Relaxed structures from a DFT study of a vacancy of O in In2O3 (Ia-3)

They can include metastable forms and reference structures, such as a clean host or a free molecule. Learned potentials proposed many of the starting structures, and made any amorphous part.

A periodic cell (In64O95, charge +1, net moment 1 μB), relaxed in r2SCAN:
159
Lattice="-10.1569 0 10.1569 -10.1569 0 -10.1569 0 -10.1569 -10.1569" pbc="T T T"
O -8.972 -9.038 -16.801
O -11.729 -8.934 -16.368
In -10.134 -7.605 -15.557
In -7.614 -9.818 -15.231
O -13.659 -8.954 -14.115
O -9.037 -8.594 -14.027
O -11.272 -6.65 -14.031
O -6.271 -9.037 -13.65
In -14.891 -10.156 -12.696
In -12.69 -7.62 -12.685
In -7.628 -7.611 -12.709
In -10.499 -5.079 -12.692
O -11.341 -9.045 -11.717
O -8.964 -6.199 -11.728
O -14.115 -8.59 -11.352
O -6.206 -6.618 -11.398
O -11.275 -3.512 -11.356
O -11.723 -6.28 -11.266
O -8.556 -8.952 -11.243
O -3.925 -8.635 -11.219
In -10.157 -7.623 -10.491
In -2.417 -9.893 -10.296
In -12.696 -9.817 -10.153
In -7.645 -5.396 -10.176
In -12.697 -4.742 -10.157
In -5.117 -7.52 -9.886
In -15.237 -7.622 -9.812
In -10.145 -2.552 -9.822
O -11.722 -1.198 -9.053
O -16.806 -8.962 -9.036
O -6.473 -8.966 -9.046
O -11.274 -8.59 -8.951
O -1.248 -8.602 -8.981
O -9.025 -6.654 -8.96
O -3.518 -6.357 -9.032
O -13.673 -6.275 -9.036
O -8.592 -3.877 -9.037
O -14.121 -3.507 -8.96
O -14.038 -9.042 -8.583
O -16.447 -6.196 -8.588
O -6.286 -6.17 -8.61
O -11.354 -3.96 -8.59
O -8.968 -1.108 -8.591
In -17.772 -7.624 -7.614
In -12.7 -7.618 -7.614
In -7.604 -7.598 -7.615
In -2.459 -7.521 -7.573
In -14.899 -5.08 -7.622
In -9.815 -5.076 -7.614
In -4.751 -5.074 -7.602
In -12.693 -2.544 -7.628
In -7.623 -2.532 -7.614
In -10.505 -0.003 -7.611
O -8.942 -9.034 -6.667
O -16.434 -3.96 -6.652
O -14.016 -1.025 -6.73
O -11.357 -6.19 -6.649
O -1.176 -6.151 -6.614
O -6.286 -3.962 -6.645
O -16.352 -8.592 -6.267
O -6.184 -8.585 -6.287
O -3.959 -6.662 -6.286
O -14.12 -6.637 -6.267
O -9.049 -3.501 -6.277
O -11.29 -1.557 -6.279
O -11.727 -8.957 -6.181
O -18.738 -6.275 -6.198
O -8.583 -6.271 -6.197
O -13.671 -3.853 -6.197
O -3.516 -3.89 -6.191
O -6.65 -1.196 -6.195
In -10.158 -7.61 -5.426
In -15.236 -2.542 -5.426
In -5.085 -2.537 -5.422
In -7.625 -9.804 -5.073
In -12.696 -5.413 -5.083
In -2.548 -5.411 -5.05
In -17.777 -4.732 -5.08
In -7.623 -4.73 -5.074
In -12.689 -0.324 -5.076
In -15.238 -7.616 -4.731
In -5.075 -7.62 -4.723
In -10.16 -2.532 -4.737
O -16.807 -6.272 -3.974
O -6.65 -6.279 -3.967
O -11.732 -3.874 -3.969
O -1.563 -3.882 -3.965
O -8.585 -1.196 -3.958
O -13.668 -8.962 -3.912
O -9.038 -8.58 -3.889
O -11.273 -6.64 -3.88
O -16.354 -3.497 -3.889
O -6.195 -3.509 -3.879
O -14.115 -1.558 -3.916
O -3.964 -1.571 -3.887
O -6.276 -9.042 -3.515
O -14.041 -6.196 -3.5
O -3.882 -6.197 -3.508
O -19.116 -3.961 -3.509
O -8.964 -3.96 -3.511
O -11.352 -1.108 -3.512
In -15.582 -5.052 -2.565
In -2.544 -2.564 -2.559
In -12.697 -7.599 -2.541
In -7.618 -7.616 -2.538
In -10.502 -5.071 -2.544
In -5.43 -5.084 -2.539
In -17.775 -2.534 -2.542
In -12.696 -2.534 -2.547
In -7.621 -2.547 -2.54
In -9.807 -0.006 -2.527
In -4.745 -0.018 -2.539
O -11.322 -9.023 -1.617
O -8.968 -6.193 -1.567
O -14.038 -3.961 -1.574
O -3.884 -3.975 -1.571
O -16.431 -1.112 -1.573
O -6.269 -1.129 -1.563
O -6.198 -6.655 -1.197
O -11.275 -3.51 -1.202
O -19.197 -1.567 -1.201
O -9.036 -1.57 -1.195
O -8.593 -8.957 -1.112
O -11.74 -6.28 -1.108
O -16.808 -3.873 -1.123
O -6.656 -3.889 -1.115
O -13.665 -1.201 -1.123
O -3.507 -1.224 -1.14
In -10.159 -7.608 -0.35
In -5.085 -2.563 -0.345
In -15.236 -2.54 -0.343
In -7.623 -5.432 -0.001
In -12.697 -4.734 -0.006
In -7.601 -0.35 -0.005
In -17.77 -0.342 -0.001
In -10.162 -2.537 0.338
O -8.598 -3.889 1.108
O -11.728 -1.206 1.118
O -9.072 -6.673 1.209
O -14.121 -3.55 1.194
O -16.349 -1.576 1.198
O -6.209 -1.586 1.2
O -11.364 -3.977 1.566
O -8.948 -1.104 1.567
In -9.801 -5.068 2.537
In -7.634 -2.557 2.535
In -12.696 -2.547 2.543
In -15.576 -0.003 2.54
In -10.501 0 2.542
In -5.494 -0.049 2.581
O -14.035 -1.122 3.509
O -9.043 -3.508 3.88
O -11.271 -1.57 3.882
O -6.658 -1.211 3.977
In -12.695 -0.343 5.086
In -10.157 -2.538 5.422
O -8.582 -1.199 6.184
O -11.354 -1.118 6.656
In -9.787 -0.007 7.595
